Relaxed structures from a DFT study of the CsCl-type NiAl(110) / 15 atomic planes of Ta-terminated rock-salt TaN(111) / CsCl-type NiAl(110) junction

They can include metastable forms and reference structures, such as a clean host or a free molecule. Learned potentials proposed many of the starting structures, and made any amorphous part.

The stack (78 Al, 77 N, 78 Ni and 88 Ta atoms), relaxed in r2SCAN under constraints:
321
Lattice="8.1417 0 0 0.1958 11.368 0 0 0 52" pbc="T T F"
Al 0.034 1.291 6.5
Al 4.105 1.291 6.5
Ni 2.094 2.712 6.5
Ni 6.165 2.712 6.5
Al 0.083 4.133 6.5
Al 4.154 4.133 6.5
Ni 2.143 5.554 6.5
Ni 6.214 5.554 6.5
Al 0.132 6.975 6.5
Al 4.203 6.975 6.5
Ni 2.192 8.396 6.5
Ni 6.263 8.396 6.5
Al 0.181 9.817 6.5
Al 4.252 9.817 6.5
Ni 2.241 11.238 6.5
Ni 6.312 11.238 6.5
Al 2.07 1.291 8.53
Al 6.141 1.291 8.53
Ni 0.059 2.712 8.53
Ni 4.13 2.712 8.53
Al 2.119 4.133 8.53
Al 6.19 4.133 8.53
Ni 0.108 5.554 8.53
Ni 4.179 5.554 8.53
Al 2.168 6.975 8.53
Al 6.239 6.975 8.53
Ni 0.157 8.396 8.53
Ni 4.228 8.396 8.53
Al 2.217 9.817 8.53
Al 6.288 9.817 8.53
Ni 0.206 11.238 8.53
Ni 4.277 11.238 8.53
Al 4.2 6.956 10.546
Ni 6.273 8.362 10.515
Al 0.177 9.8 10.496
Al 4.25 9.837 10.487
Ni 6.312 11.274 10.52
Al 0.039 1.309 10.556
Al 4.1 1.311 10.567
Ni 2.086 2.73 10.583
Ni 6.171 2.735 10.575
Al 0.088 4.131 10.604
Al 4.149 4.138 10.614
Ni 2.147 5.537 10.594
Ni 6.205 5.527 10.56
Al 0.14 6.948 10.555
Ni 2.199 8.383 10.564
Ni 2.228 11.249 10.57
Ni 4.201 8.454 12.432
Ni 0.163 8.416 12.51
Al 6.226 9.807 12.46
Ni 0.203 11.15 12.474
Ni 4.256 11.205 12.513
Al 6.157 1.244 12.599
Al 2.094 1.256 12.618
Ni 4.164 2.689 12.647
Ni 0.097 5.574 12.643
Al 2.16 7.021 12.641
Al 6.242 7.004 12.574
Al 2.22 9.811 12.604
Ni 0.061 2.665 12.658
Al 2.13 4.142 12.687
Al 6.194 4.137 12.665
Ni 4.196 5.659 12.674
Al 0.08 0.966 14.511
Al 4.351 7.498 14.545
Al 7.798 9.699 14.506
Al 4.246 1.176 14.572
Al 4.047 4.184 14.603
Al 8.149 6.987 14.611
Ni 5.018 10.009 14.62
Ni 6.294 2.645 14.701
Al 0.216 4.116 14.659
Ni 6.086 5.623 14.702
Ni 2.049 8.562 14.732
Ni 2.445 11.055 14.716
Ni 2.041 2.427 14.764
Ni 2.275 5.92 14.807
Ta 5.902 0.004 16.567
Ta 6.562 8.301 16.616
Ta 3.72 9.323 16.688
Ta 8.077 2.195 16.831
Ta 2.211 4.162 16.779
Ta 4.437 6.127 16.817
Ta 0.795 10.481 16.817
Ta 2.812 1.093 16.915
Ta 5.093 3.083 16.871
Ta 7.333 5.246 16.943
Ta 1.451 7.31 16.933
N 4.749 1.249 17.922
N 0.197 8.677 17.924
N 3.265 7.589 17.992
N 5.427 9.747 18.012
N 2.642 10.596 18.03
N 7.435 0.517 18.075
N 6.848 3.414 18.058
N 0.992 5.46 18.053
N 6.086 6.772 18.115
N 1.561 2.586 18.169
N 3.75 4.628 18.207
Ta 7.222 10.02 19.127
Ta 1.15 0.696 19.154
Ta 3.431 2.769 19.243
Ta 5.66 4.9 19.18
Ta 7.963 6.971 19.3
Ta 2.001 8.934 19.31
Ta 6.169 1.863 19.44
Ta 2.516 6.032 19.436
Ta 4.757 8.052 19.435
Ta 4.177 11.293 19.37
Ta 0.285 3.937 19.465
N 8.104 2.018 20.447
N 6.014 11.32 20.433
N 2.194 4.132 20.481
N 4.422 6.18 20.494
N 6.665 8.362 20.462
N 0.737 10.461 20.529
N 4.972 3.397 20.648
N 3.633 9.581 20.649
N 2.687 1.206 20.67
N 7.187 5.444 20.669
N 1.291 7.561 20.799
Ta 4.636 1.473 21.717
Ta 6.857 3.54 21.798
Ta 0.959 5.672 21.772
Ta 3.247 7.723 21.782
Ta 7.327 0.534 21.866
Ta 1.442 2.694 21.941
Ta 5.936 6.81 21.926
Ta 5.527 9.738 21.864
Ta 3.69 4.704 21.968
Ta 8.179 8.908 21.976
Ta 2.336 10.843 22.014
N 3.371 2.789 22.936
N 5.61 4.927 22.997
N 7.824 6.998 23.044
N 4.196 11.205 23.044
N 0.973 0.895 23.093
N 1.959 9.007 23.073
N 6.125 1.972 23.221
N 0.245 4.222 23.217
N 2.513 6.206 23.242
N 4.719 8.312 23.303
N 6.992 10.4 23.357
Ta 7.993 2.341 24.227
Ta 2.133 4.315 24.342
Ta 4.41 6.422 24.345
Ta 6.654 8.508 24.341
Ta 2.707 1.293 24.4
Ta 4.781 3.49 24.417
Ta 0.778 10.528 24.378
Ta 7.097 5.493 24.501
Ta 1.21 7.577 24.489
Ta 3.486 9.67 24.501
Ta 5.465 0.31 24.584
N 6.68 3.6 25.483
N 0.891 5.694 25.541
N 7.376 0.633 25.6
N 3.118 7.782 25.594
N 5.371 9.801 25.632
N 4.421 1.795 25.741
N 1.398 2.746 25.731
N 3.667 4.976 25.769
N 5.936 7.03 25.807
N 8.149 9.097 25.831
N 2.169 11.227 25.888
Ta 5.582 5.13 26.848
Ta 3.235 3.155 26.862
Ta 8.19 4.23 26.928
Ta 7.855 7.208 26.89
Ta 1.93 9.309 26.873
Ta 4.109 11.35 26.862
Ta 6.239 2.079 26.985
Ta 2.388 6.288 27.045
Ta 0.716 1.152 27.115
Ta 4.63 8.342 27.076
Ta 6.876 10.441 27.077
N 1.919 4.416 28.033
N 2.646 1.409 28.123
N 4.319 6.448 28.106
N 6.552 8.547 28.12
N 4.915 3.546 28.246
N 0.624 10.619 28.162
N 7.115 5.669 28.336
N 1.207 7.843 28.346
N 5.412 0.624 28.354
N 7.826 2.683 28.405
N 3.432 9.906 28.356
Ta 7.338 0.811 29.4
Ta 0.918 5.931 29.366
Ta 3.128 8.007 29.382
Ta 5.363 10.118 29.399
Ta 1.571 2.875 29.523
Ta 3.521 4.926 29.471
Ta 4.149 1.952 29.601
Ta 5.866 7.068 29.571
Ta 8.042 9.12 29.602
Ta 2.15 11.237 29.593
Ta 6.62 3.959 29.663
N 3.883 0.086 30.716
N 6.05 2.16 30.735
N 0.324 4.308 30.746
N 5.307 5.264 30.697
N 7.77 7.204 30.709
N 1.832 9.333 30.669
N 4.602 8.659 30.835
N 0.716 1.382 30.884
N 2.438 6.398 30.871
N 6.882 10.691 30.882
N 3.134 3.432 31.006
Ta 2.616 1.543 31.934
Ta 4.349 6.766 31.85
Ta 6.527 8.772 31.86
Ta 0.672 10.878 31.948
Ta 7.075 5.576 32.02
Ta 7.68 2.767 32.107
Ta 4.988 3.65 32.138
Ta 1.172 7.857 32.115
Ta 3.355 9.959 32.114
Ta 5.462 0.659 32.196
Ta 1.858 4.693 32.263
N 3.062 8.104 33.144
N 5.242 10.148 33.186
N 7.312 0.889 33.274
N 3.654 5.087 33.281
N 0.641 6.071 33.34
N 5.932 7.14 33.251
N 8.109 9.27 33.282
N 1.941 0.104 33.398
N 4.167 2.065 33.361
N 1.36 2.888 33.399
N 6.722 4.032 33.584
Ta 3.822 0.23 34.482
Ta 5.374 5.4 34.475
Ta 2.463 6.56 34.52
Ta 7.669 7.478 34.479
Ta 1.763 9.614 34.474
Ta 6.907 10.49 34.528
Ta 6.027 2.233 34.574
Ta 4.648 8.539 34.55
Ta 3.133 3.377 34.684
Ta 0.75 1.298 34.808
Ta 0.321 4.42 34.792
Ni 4.599 6.802 36.573
Ni 4.763 10.237 36.61
Ni 4.307 1.636 36.656
Ni 1.81 2.675 36.741
Ni 4.856 4.118 36.662
Ni 0.77 7.065 36.668
Al 2.8 8.494 36.747
Al 6.594 8.589 36.731
Ni 0.518 10.005 36.652
Al 2.367 0.113 36.805
Al 6.516 0.359 36.841
Al 2.55 5.217 36.821
Al 6.845 5.71 36.777
Al 7.224 2.97 36.87
Al 4.696 5.663 38.732
Ni 2.656 7.032 38.699
Ni 6.753 7.116 38.749
Al 0.649 8.545 38.709
Al 4.71 8.542 38.701
Ni 2.678 9.982 38.729
Ni 6.778 10.027 38.722
Al 0.482 0.061 38.762
Al 4.547 0.057 38.752
Al 4.637 2.861 38.772
Al 0.616 5.675 38.792
Ni 2.584 1.473 38.856
Ni 6.653 1.519 38.902
Al 0.628 2.874 38.917
Ni 2.659 4.226 38.927
Ni 6.694 4.261 38.862
Al 2.548 0.001 40.804
Al 6.612 0.005 40.819
Ni 0.54 1.404 40.849
Ni 4.618 1.431 40.805
Ni 4.652 4.296 40.805
Al 2.647 5.722 40.822
Al 6.708 5.731 40.818
Ni 4.697 7.141 40.782
Ni 0.639 7.152 40.81
Al 2.694 8.541 40.763
Al 6.757 8.552 40.774
Ni 0.674 9.946 40.796
Ni 4.758 9.955 40.794
Al 2.599 2.847 40.882
Al 6.672 2.878 40.876
Ni 0.574 4.321 40.855
Al 0.507 0.021 42.842
Al 4.578 0.021 42.842
Ni 2.567 1.442 42.842
Ni 6.638 1.442 42.842
Al 0.556 2.863 42.842
Al 4.627 2.863 42.842
Ni 2.616 4.284 42.842
Ni 6.687 4.284 42.842
Al 0.605 5.705 42.842
Al 4.676 5.705 42.842
Ni 2.665 7.126 42.842
Ni 6.736 7.126 42.842
Al 0.654 8.547 42.842
Al 4.725 8.547 42.842
Ni 2.714 9.968 42.842
Ni 6.785 9.968 42.842
Al 2.543 0.021 44.872
Al 6.613 0.021 44.872
Ni 0.532 1.442 44.872
Ni 4.603 1.442 44.872
Al 2.592 2.863 44.872
Al 6.662 2.863 44.872
Ni 0.581 4.284 44.872
Ni 4.651 4.284 44.872
Al 2.64 5.705 44.872
Al 6.711 5.705 44.872
Ni 0.63 7.126 44.872
Ni 4.7 7.126 44.872
Al 2.689 8.547 44.872
Al 6.76 8.547 44.872
Ni 0.679 9.968 44.872
Ni 4.749 9.968 44.872

One of the parted halves (40 Al, 77 N, 40 Ni and 88 Ta atoms), relaxed in r2SCAN with the first 32 atoms held:
245
Lattice="8.1417 0 0 0.1958 11.368 0 0 0 52" pbc="T T F"
Ni 2.035 0 6.5
Ni 6.106 0 6.5
Al 0.024 1.421 6.5
Al 4.095 1.421 6.5
Ni 2.084 2.842 6.5
Ni 6.155 2.842 6.5
Al 0.073 4.263 6.5
Al 4.144 4.263 6.5
Ni 2.133 5.684 6.5
Ni 6.204 5.684 6.5
Al 0.122 7.105 6.5
Al 4.193 7.105 6.5
Ni 2.182 8.526 6.5
Ni 6.253 8.526 6.5
Al 0.171 9.947 6.5
Al 4.242 9.947 6.5
Ni 0 0 8.53
Ni 4.071 0 8.53
Al 2.06 1.421 8.53
Al 6.131 1.421 8.53
Ni 0.049 2.842 8.53
Ni 4.12 2.842 8.53
Al 2.109 4.263 8.53
Al 6.18 4.263 8.53
Ni 0.098 5.684 8.53
Ni 4.169 5.684 8.53
Al 2.158 7.105 8.53
Al 6.229 7.105 8.53
Ni 0.147 8.526 8.53
Ni 4.218 8.526 8.53
Al 2.207 9.947 8.53
Al 6.278 9.947 8.53
Al 4.103 1.378 10.537
Al 8.155 1.405 10.539
Ni 2.088 2.826 10.509
Al 4.154 4.262 10.525
Al 8.205 4.295 10.524
Ni 2.135 5.741 10.512
Ni 2.213 11.311 10.522
Ni 6.165 2.832 10.594
Ni 6.177 5.71 10.579
Al 4.194 7.133 10.568
Al 8.254 7.126 10.572
Ni 2.184 8.541 10.585
Ni 6.244 8.535 10.567
Al 4.245 9.943 10.593
Al 8.301 9.93 10.574
Ni 6.313 11.344 10.597
Al 2.122 4.332 12.446
Al 2.04 1.322 12.477
Ni 4.101 2.783 12.483
Ni 0.081 2.888 12.483
Ni 4.174 5.679 12.537
Al 6.198 4.261 12.611
Ni 8.235 5.723 12.577
Al 2.172 7.119 12.632
Al 6.242 7.1 12.649
Ni 0.147 8.539 12.639
Ni 8.311 11.349 12.591
Al 6.113 1.441 12.652
Ni 4.213 8.538 12.665
Al 2.196 9.935 12.677
Al 6.254 9.948 12.692
Ni 4.263 11.343 12.653
Ni 2.073 2.833 14.213
Al 8.159 1.614 14.489
Al 4.119 4.102 14.457
Al 0.246 4.325 14.571
Ni 2.301 5.6 14.622
Al 4.288 6.943 14.603
Al 8.148 10.049 14.648
Ni 1.867 0.045 14.708
Al 3.936 1.4 14.657
Al 0.21 7.119 14.66
Al 4.288 9.947 14.727
Ni 6.164 2.964 14.809
Ni 6.289 5.553 14.783
Ni 6.22 8.357 14.802
Ni 2.25 8.511 14.782
Ni 6.09 0.333 14.894
Ta 2.337 2.914 16.68
Ta 0.123 0.59 16.922
Ta 4.531 5.043 16.894
Ta 1.498 6.018 16.93
Ta 6.192 10.049 16.885
Ta 5.22 1.854 17.047
Ta 7.362 3.946 17.017
Ta 6.776 7.017 16.958
Ta 3.845 8.124 16.967
Ta 0.893 8.984 16.964
Ta 3.193 11.139 17.029
N 7.129 2.085 18.007
N 1.116 4.149 18.032
N 1.684 1.378 18.15
N 3.284 6.303 18.141
N 3.899 3.362 18.193
N 5.614 8.371 18.186
N 2.636 9.39 18.205
N 4.993 11.346 18.16
N 6.161 5.415 18.299
N 7.75 10.431 18.308
N 0.326 7.438 18.357
Ta 3.524 1.495 19.263
Ta 5.791 3.548 19.331
Ta 1.469 10.853 19.277
Ta 6.347 0.666 19.445
Ta 8.07 5.595 19.368
Ta 0.418 2.653 19.494
Ta 2.607 4.683 19.505
Ta 2.234 7.675 19.478
Ta 4.422 9.687 19.476
Ta 4.906 6.783 19.557
Ta 7.136 8.804 19.672
N 0.038 0.765 20.562
N 2.323 2.786 20.556
N 4.528 4.884 20.566
N 6.816 6.904 20.634
N 0.907 9.142 20.647
N 3.124 11.25 20.671
N 5.084 1.971 20.776
N 7.302 4.16 20.8
N 1.44 6.199 20.845
N 6.004 10.386 20.821
N 3.646 8.332 20.958
Ta 7.038 2.275 21.826
Ta 1.09 4.306 21.922
Ta 3.367 6.418 21.932
Ta 5.592 8.481 21.938
Ta 1.577 1.27 22.003
Ta 3.791 3.467 22.032
Ta 7.894 10.543 22.006
Ta 6.054 5.47 22.075
Ta 0.159 7.54 22.107
Ta 2.419 9.69 22.136
Ta 4.502 0.267 22.17
N 5.704 3.57 23.068
N 7.984 5.649 23.137
N 6.364 0.633 23.177
N 2.046 7.769 23.182
N 4.336 9.777 23.2
N 3.371 1.708 23.256
N 0.352 2.753 23.359
N 2.611 4.975 23.354
N 4.858 7.009 23.408
N 7.072 9.091 23.419
N 1.182 11.202 23.517
Ta 2.205 3.114 24.368
Ta 4.521 5.101 24.44
Ta 0.842 9.304 24.445
Ta 5.153 2.056 24.548
Ta 6.762 7.195 24.474
Ta 3.113 11.322 24.494
Ta 7.149 4.227 24.556
Ta 1.325 6.271 24.647
Ta 3.564 8.36 24.631
Ta 5.823 10.451 24.624
Ta 7.824 1.127 24.722
N 1.623 1.41 25.724
N 0.922 4.394 25.656
N 3.259 6.453 25.668
N 5.479 8.558 25.716
N 3.821 3.52 25.802
N 7.702 10.592 25.756
N 6.011 5.659 25.931
N 0.145 7.832 25.903
N 2.358 9.869 25.944
N 4.369 0.603 25.996
N 6.726 2.665 25.999
Ta 7.95 5.927 26.927
Ta 6.312 0.788 27.007
Ta 2.025 7.983 27.035
Ta 4.274 10.068 27.023
Ta 0.498 2.834 27.109
Ta 2.507 4.956 27.112
Ta 3.135 1.968 27.209
Ta 4.713 7.104 27.166
Ta 6.996 9.126 27.211
Ta 1.076 11.232 27.183
Ta 5.42 3.942 27.258
N 6.646 7.229 28.133
N 2.78 0.062 28.248
N 0.764 9.337 28.245
N 5.03 2.08 28.295
N 7.276 4.295 28.285
N 4.279 5.357 28.421
N 7.801 1.393 28.511
N 1.286 6.414 28.459
N 3.514 8.664 28.464
N 5.801 10.654 28.471
N 1.915 3.488 28.618
Ta 3.129 6.81 29.478
Ta 5.433 8.745 29.523
Ta 1.578 1.578 29.573
Ta 3.84 3.578 29.598
Ta 6.093 5.771 29.644
Ta 8.083 7.86 29.647
Ta 7.683 10.878 29.559
Ta 4.283 0.635 29.716
Ta 6.542 2.742 29.72
Ta 2.252 9.947 29.722
Ta 0.585 4.796 29.811
N 4.219 10.119 30.73
N 6.228 0.854 30.83
N 1.834 8.035 30.837
N 0.321 2.898 30.874
N 2.514 5.117 30.908
N 0.837 0.14 31.027
N 4.712 7.187 30.985
N 6.947 9.28 31.019
N 3.091 2.166 31.059
N 5.286 4.274 31.068
N 7.618 6.307 31.108
Ta 0.724 9.619 32
Ta 2.755 0.266 32.108
Ta 5.001 2.355 32.124
Ta 7.194 4.41 32.108
Ta 3.421 8.746 32.176
Ta 5.677 10.736 32.247
Ta 7.755 1.44 32.348
Ta 1.837 3.505 32.344
Ta 1.269 6.439 32.298
Ta 4.096 5.569 32.39
Ta 6.372 7.601 32.386
N 1.552 1.573 33.331
N 7.562 10.9 33.334
N 3.765 3.647 33.385
N 6 5.717 33.447
N 8.224 7.969 33.398
N 4.256 0.835 33.513
N 6.482 2.934 33.547
N 2.902 7.122 33.498
N 5.152 9.024 33.491
N 2.226 10.072 33.487
N 0.523 4.905 33.615
Ta 6.051 1.017 34.561
Ta 0.091 3.181 34.641
Ta 2.399 5.264 34.594
Ta 4.683 7.248 34.608
Ta 4.002 10.374 34.642
Ta 0.811 0.056 34.664
Ta 3 2.175 34.722
Ta 7.575 6.382 34.75
Ta 1.684 8.365 34.744
Ta 6.95 9.368 34.665
Ta 5.265 4.248 34.771

One of the parted halves (40 Al and 40 Ni atoms), relaxed in r2SCAN with the first 32 atoms held:
80
Lattice="8.1417 0 0 0.1958 11.368 0 0 0 52" pbc="T T F"
Ni 3.384 1.359 43.123
Ni 7.455 1.359 43.123
Al 1.373 2.78 43.123
Al 5.444 2.78 43.123
Ni 3.433 4.201 43.123
Ni 7.504 4.201 43.123
Al 1.422 5.622 43.123
Al 5.493 5.622 43.123
Ni 3.482 7.043 43.123
Ni 7.553 7.043 43.123
Al 1.471 8.464 43.123
Al 5.542 8.464 43.123
Ni 3.531 9.885 43.123
Ni 7.602 9.885 43.123
Al 1.52 11.306 43.123
Al 5.591 11.306 43.123
Ni 1.349 1.359 45.153
Ni 5.42 1.359 45.153
Al 3.409 2.78 45.153
Al 7.48 2.78 45.153
Ni 1.398 4.201 45.153
Ni 5.469 4.201 45.153
Al 3.458 5.622 45.153
Al 7.529 5.622 45.153
Ni 1.447 7.043 45.153
Ni 5.518 7.043 45.153
Al 3.507 8.464 45.153
Al 7.578 8.464 45.153
Ni 1.496 9.885 45.153
Ni 5.567 9.885 45.153
Al 3.556 11.306 45.153
Al 7.627 11.306 45.153
Al 3.407 2.781 36.967
Al 7.479 2.781 36.967
Al 3.457 5.623 36.968
Al 7.527 5.623 36.967
Al 3.506 8.465 36.967
Al 7.576 8.464 36.967
Al 3.555 11.306 36.967
Al 7.625 11.306 36.968
Ni 1.348 1.359 37.143
Ni 5.419 1.36 37.142
Ni 1.396 4.202 37.142
Ni 5.467 4.201 37.142
Ni 1.446 7.044 37.142
Ni 5.516 7.044 37.143
Ni 1.494 9.885 37.143
Ni 5.565 9.885 37.143
Ni 3.384 1.359 39.089
Ni 7.454 1.36 39.089
Al 1.373 2.781 39.062
Al 5.443 2.781 39.062
Ni 3.432 4.201 39.089
Ni 7.503 4.202 39.089
Al 1.422 5.623 39.062
Al 5.492 5.623 39.063
Ni 3.481 7.044 39.09
Ni 7.553 7.043 39.09
Al 1.471 8.465 39.063
Al 5.542 8.465 39.063
Ni 3.531 9.886 39.09
Ni 7.601 9.885 39.09
Al 1.519 11.306 39.063
Al 5.591 11.307 39.062
Ni 1.349 1.36 41.093
Ni 5.42 1.359 41.092
Al 3.409 2.78 41.101
Al 7.479 2.78 41.101
Ni 1.398 4.201 41.092
Ni 5.469 4.201 41.092
Al 3.458 5.622 41.101
Al 7.529 5.622 41.101
Ni 1.447 7.043 41.092
Ni 5.518 7.044 41.093
Al 3.507 8.465 41.101
Al 7.578 8.464 41.102
Ni 1.496 9.886 41.092
Ni 5.567 9.886 41.092
Al 3.556 11.307 41.101
Al 7.627 11.306 41.101
